Relaxed structures from a DFT study of these cases, among others:
- an antiparallel bilayer of boron phosphide on MoS2 in AbA Ba stacking; sites lettered from the bottom, anions in capitals, strained to a common lattice
- an antiparallel bilayer of boron phosphide on MoS2 in AbA Cb stacking; sites lettered from the bottom, anions in capitals, strained to a common lattice
- an antiparallel bilayer of boron phosphide on MoS2 midway between AbA Ba and AbA Cb stacking; sites lettered from the bottom, anions in capitals, strained to a common lattice
- an antiparallel bilayer of boron phosphide on MoS2 in AbA Ac stacking; sites lettered from the bottom, anions in capitals, strained to a common lattice
- an antiparallel bilayer of boron phosphide on MoS2 sliding from AbA Ba to AbA Cb stacking; sites lettered from the bottom, anions in capitals, strained to a common lattice
- an antiparallel bilayer of boron phosphide on MoS2 with its upper layer shifted 1/6 of the cell's long diagonal from AbA Ac stacking; sites lettered from the bottom, anions in capitals, strained to a common lattice
- an antiparallel bilayer of boron phosphide on MoS2 with its upper layer shifted 5/12 of the cell's long diagonal from AbA Ac stacking; sites lettered from the bottom, anions in capitals, strained to a common lattice
- an antiparallel bilayer of boron phosphide on MoS2 with its upper layer shifted 7/12 of the cell's long diagonal from AbA Ac stacking; sites lettered from the bottom, anions in capitals, strained to a common lattice

They can include metastable forms, forms that only their symmetry keeps from distorting, and reference structures, such as a clean host or a free molecule. Many lattices were held, and may come from another functional.

A free-standing sheet (1 B, 1 Mo, 1 P and 2 S atoms), relaxed in r2SCAN+rVV10:
5
Lattice="2.7587 -1.5927 0 2.7587 1.5927 0 0 0 21" pbc="T T F"
S 0 0 7.079
Mo 1.839 0 8.633
S 0 0 10.187
P 0 0 13.935
B 3.678 0 13.934

A free-standing sheet (1 B, 1 Mo, 1 P and 2 S atoms), relaxed in r2SCAN+rVV10 with the layers' lateral shift held:
5
Lattice="2.7587 -1.5927 0 2.7587 1.5927 0 0 0 21" pbc="T T F"
S 0.001 0 7.138
Mo 1.839 0 8.692
S 5.516 0 10.246
P 0.92 0 13.875
B 4.597 0 13.875

A free-standing sheet (1 B, 1 Mo, 1 P and 2 S atoms), relaxed in r2SCAN+rVV10:
5
Lattice="2.7587 -1.5927 0 2.7587 1.5927 0 0 0 21" pbc="T T F"
S 0 0 7.184
Mo 1.839 0 8.738
S 0 0 10.292
B 0 0 13.827
P 1.839 0 13.827

A free-standing sheet (1 B, 1 Mo, 1 P and 2 S atoms), relaxed in r2SCAN+rVV10 with the layers' lateral shift held:
5
Lattice="2.7587 -1.5927 0 2.7587 1.5927 0 0 0 21" pbc="T T F"
S 0 0 7.186
Mo 1.839 0 8.74
S 0 0 10.295
B 0.46 0 13.831
P 2.299 0 13.831

A free-standing sheet (1 B, 1 Mo, 1 P and 2 S atoms), relaxed in r2SCAN+rVV10 with the layers' lateral shift held:
5
Lattice="2.7587 -1.5927 0 2.7587 1.5927 0 0 0 21" pbc="T T F"
S 0.001 0 7.211
Mo 1.839 0 8.765
S -0.001 0 10.319
B 0.92 0 13.819
P 2.758 0 13.816

A free-standing sheet (1 B, 1 Mo, 1 P and 2 S atoms), relaxed in r2SCAN+rVV10 with the layers' lateral shift held:
5
Lattice="2.7587 -1.5927 0 2.7587 1.5927 0 0 0 21" pbc="T T F"
S 0.001 0 7.251
Mo 1.839 0 8.805
S 5.516 0 10.36
B 1.379 0 13.779
P 3.219 0 13.77

A free-standing sheet (1 B, 1 Mo, 1 P and 2 S atoms), relaxed in r2SCAN+rVV10:
5
Lattice="2.7587 -1.5927 0 2.7587 1.5927 0 0 0 21" pbc="T T F"
S 0 0 7.282
Mo 1.839 0 8.836
S 0 0 10.391
P 3.678 0 13.748
B 1.839 0 13.758

A free-standing sheet (1 B, 1 Mo, 1 P and 2 S atoms), relaxed in r2SCAN+rVV10 with the layers' lateral shift held:
5
Lattice="2.7587 -1.5927 0 2.7587 1.5927 0 0 0 21" pbc="T T F"
S 5.516 0 7.158
Mo 1.839 0 8.712
S 0.002 0 10.267
B 2.759 0 13.846
P 4.597 0 13.843

A free-standing sheet (1 B, 1 Mo, 1 P and 2 S atoms), relaxed in rev-vdW-DF2:
5
Lattice="2.7605 -1.5938 0 2.7605 1.5938 0 0 0 21" pbc="T T F"
S 0 0 7.111
Mo 1.84 0 8.674
S 0 0 10.238
P 0 0 13.879
B 3.681 0 13.883

A free-standing sheet (1 B, 1 Mo, 1 P and 2 S atoms), relaxed in rev-vdW-DF2 with the layers' lateral shift held:
5
Lattice="2.7605 -1.5938 0 2.7605 1.5938 0 0 0 21" pbc="T T F"
S 0.001 0 7.166
Mo 1.841 0 8.729
S 5.52 0 10.293
P 0.921 0 13.827
B 4.6 0 13.829

A free-standing sheet (1 B, 1 Mo, 1 P and 2 S atoms), relaxed in rev-vdW-DF2:
5
Lattice="2.7605 -1.5938 0 2.7605 1.5938 0 0 0 21" pbc="T T F"
S 0 0 7.214
Mo 1.84 0 8.777
S 0 0 10.341
B 0 0 13.775
P 1.84 0 13.778

A free-standing sheet (1 B, 1 Mo, 1 P and 2 S atoms), relaxed in rev-vdW-DF2 with the layers' lateral shift held:
5
Lattice="2.7605 -1.5938 0 2.7605 1.5938 0 0 0 21" pbc="T T F"
S 0 0 7.214
Mo 1.84 0 8.777
S 0 0 10.341
B 0.46 0 13.784
P 2.3 0 13.785

A free-standing sheet (1 B, 1 Mo, 1 P and 2 S atoms), relaxed in rev-vdW-DF2 with the layers' lateral shift held:
5
Lattice="2.7605 -1.5938 0 2.7605 1.5938 0 0 0 21" pbc="T T F"
S 0 0 7.238
Mo 1.84 0 8.801
S 0 0 10.366
B 0.92 0 13.774
P 2.76 0 13.769

A free-standing sheet (1 B, 1 Mo, 1 P and 2 S atoms), relaxed in rev-vdW-DF2 with the layers' lateral shift held:
5
Lattice="2.7605 -1.5938 0 2.7605 1.5938 0 0 0 21" pbc="T T F"
S 0.001 0 7.281
Mo 1.84 0 8.844
S 5.52 0 10.409
B 1.38 0 13.731
P 3.221 0 13.718

A free-standing sheet (1 B, 1 Mo, 1 P and 2 S atoms), relaxed in rev-vdW-DF2:
5
Lattice="2.7605 -1.5938 0 2.7605 1.5938 0 0 0 21" pbc="T T F"
S 0 0 7.314
Mo 1.84 0 8.877
S 0 0 10.442
B 1.84 0 13.709
P 3.681 0 13.691

A free-standing sheet (1 B, 1 Mo, 1 P and 2 S atoms), relaxed in rev-vdW-DF2 with the layers' lateral shift held:
5
Lattice="2.7605 -1.5938 0 2.7605 1.5938 0 0 0 21" pbc="T T F"
S 5.519 0 7.187
Mo 1.84 0 8.75
S 0.002 0 10.314
B 2.761 0 13.801
P 4.6 0 13.793

A free-standing sheet (1 B, 1 Mo, 1 P and 2 S atoms), relaxed in optB86b-vdW:
5
Lattice="2.7603 -1.5937 0 2.7603 1.5937 0 0 0 21" pbc="T T F"
S 0 0 7.11
Mo 1.84 0 8.673
S 0 0 10.237
P 0 0 13.881
B 3.68 0 13.884

A free-standing sheet (1 B, 1 Mo, 1 P and 2 S atoms), relaxed in optB86b-vdW with the layers' lateral shift held:
5
Lattice="2.7603 -1.5937 0 2.7603 1.5937 0 0 0 21" pbc="T T F"
S 0.001 0 7.164
Mo 1.84 0 8.727
S 5.519 0 10.291
P 0.921 0 13.829
B 4.6 0 13.832

A free-standing sheet (1 B, 1 Mo, 1 P and 2 S atoms), relaxed in optB86b-vdW:
5
Lattice="2.7603 -1.5937 0 2.7603 1.5937 0 0 0 21" pbc="T T F"
S 0 0 7.212
Mo 1.84 0 8.775
S 0 0 10.339
B 0 0 13.777
P 1.84 0 13.781

A free-standing sheet (1 B, 1 Mo, 1 P and 2 S atoms), relaxed in optB86b-vdW with the layers' lateral shift held:
5
Lattice="2.7603 -1.5937 0 2.7603 1.5937 0 0 0 21" pbc="T T F"
S 0 0 7.213
Mo 1.84 0 8.775
S 0 0 10.34
B 0.46 0 13.786
P 2.3 0 13.787

A free-standing sheet (1 B, 1 Mo, 1 P and 2 S atoms), relaxed in optB86b-vdW with the layers' lateral shift held:
5
Lattice="2.7603 -1.5937 0 2.7603 1.5937 0 0 0 21" pbc="T T F"
S 0 0 7.236
Mo 1.84 0 8.799
S 0 0 10.364
B 0.92 0 13.777
P 2.76 0 13.772

A free-standing sheet (1 B, 1 Mo, 1 P and 2 S atoms), relaxed in optB86b-vdW with the layers' lateral shift held:
5
Lattice="2.7603 -1.5937 0 2.7603 1.5937 0 0 0 21" pbc="T T F"
S 0.001 0 7.279
Mo 1.84 0 8.842
S 5.52 0 10.407
B 1.38 0 13.734
P 3.22 0 13.721

A free-standing sheet (1 B, 1 Mo, 1 P and 2 S atoms), relaxed in optB86b-vdW:
5
Lattice="2.7603 -1.5937 0 2.7603 1.5937 0 0 0 21" pbc="T T F"
S 0 0 7.312
Mo 1.84 0 8.875
S 0 0 10.439
B 1.84 0 13.712
P 3.68 0 13.694

A free-standing sheet (1 B, 1 Mo, 1 P and 2 S atoms), relaxed in optB86b-vdW with the layers' lateral shift held:
5
Lattice="2.7603 -1.5937 0 2.7603 1.5937 0 0 0 21" pbc="T T F"
S 5.519 0 7.185
Mo 1.84 0 8.748
S 0.002 0 10.312
B 2.761 0 13.803
P 4.6 0 13.796

A free-standing sheet (1 B, 1 Mo, 1 P and 2 S atoms), relaxed in LDA:
5
Lattice="2.7298 -1.5761 0 2.7298 1.5761 0 0 0 21" pbc="T T F"
S 0 0 7.146
Mo 1.82 0 8.692
S 0 0 10.238
P 0 0 13.832
B 3.64 0 13.843

A free-standing sheet (1 B, 1 Mo, 1 P and 2 S atoms), relaxed in LDA with the layers' lateral shift held:
5
Lattice="2.7298 -1.5761 0 2.7298 1.5761 0 0 0 21" pbc="T T F"
S 0.001 0 7.206
Mo 1.82 0 8.752
S 5.458 0 10.299
P 0.911 0 13.773
B 4.549 0 13.78

A free-standing sheet (1 B, 1 Mo, 1 P and 2 S atoms), relaxed in LDA:
5
Lattice="2.7298 -1.5761 0 2.7298 1.5761 0 0 0 21" pbc="T T F"
S 0 0 7.259
Mo 1.82 0 8.804
S 0 0 10.352
B 0 0 13.717
P 1.82 0 13.719

A free-standing sheet (1 B, 1 Mo, 1 P and 2 S atoms), relaxed in LDA with the layers' lateral shift held:
5
Lattice="2.7298 -1.5761 0 2.7298 1.5761 0 0 0 21" pbc="T T F"
S 0 0 7.26
Mo 1.82 0 8.806
S 0.001 0 10.353
B 0.455 0 13.724
P 2.275 0 13.723

A free-standing sheet (1 B, 1 Mo, 1 P and 2 S atoms), relaxed in LDA with the layers' lateral shift held:
5
Lattice="2.7298 -1.5761 0 2.7298 1.5761 0 0 0 21" pbc="T T F"
S 0 0 7.285
Mo 1.819 0 8.831
S 0 0 10.379
B 0.91 0 13.713
P 2.73 0 13.704

A free-standing sheet (1 B, 1 Mo, 1 P and 2 S atoms), relaxed in LDA with the layers' lateral shift held:
5
Lattice="2.7298 -1.5761 0 2.7298 1.5761 0 0 0 21" pbc="T T F"
S 0.001 0 7.334
Mo 1.82 0 8.88
S 5.459 0 10.428
P 3.185 0 13.642
B 1.365 0 13.661

A free-standing sheet (1 B, 1 Mo, 1 P and 2 S atoms), relaxed in LDA:
5
Lattice="2.7298 -1.5761 0 2.7298 1.5761 0 0 0 21" pbc="T T F"
S 0 0 7.37
Mo 1.82 0 8.916
S 0 0 10.465
B 1.82 0 13.633
P 3.64 0 13.608

A free-standing sheet (1 B, 1 Mo, 1 P and 2 S atoms), relaxed in LDA with the layers' lateral shift held:
5
Lattice="2.7298 -1.5761 0 2.7298 1.5761 0 0 0 21" pbc="T T F"
S 5.458 0 7.231
Mo 1.82 0 8.777
S 0.001 0 10.324
B 2.73 0 13.746
P 4.549 0 13.731

A free-standing sheet (1 B, 1 Mo, 1 P and 2 S atoms), relaxed in r2SCAN+rVV10 with the layers' lateral shift held:
5
Lattice="2.7587 -1.5927 0 2.7587 1.5927 0 0 0 21" pbc="T T F"
S 2.759 1.591 7.179
Mo 1.839 0 8.733
S 2.758 -1.591 10.287
B 0.92 0.399 13.829
P 2.759 0.398 13.827
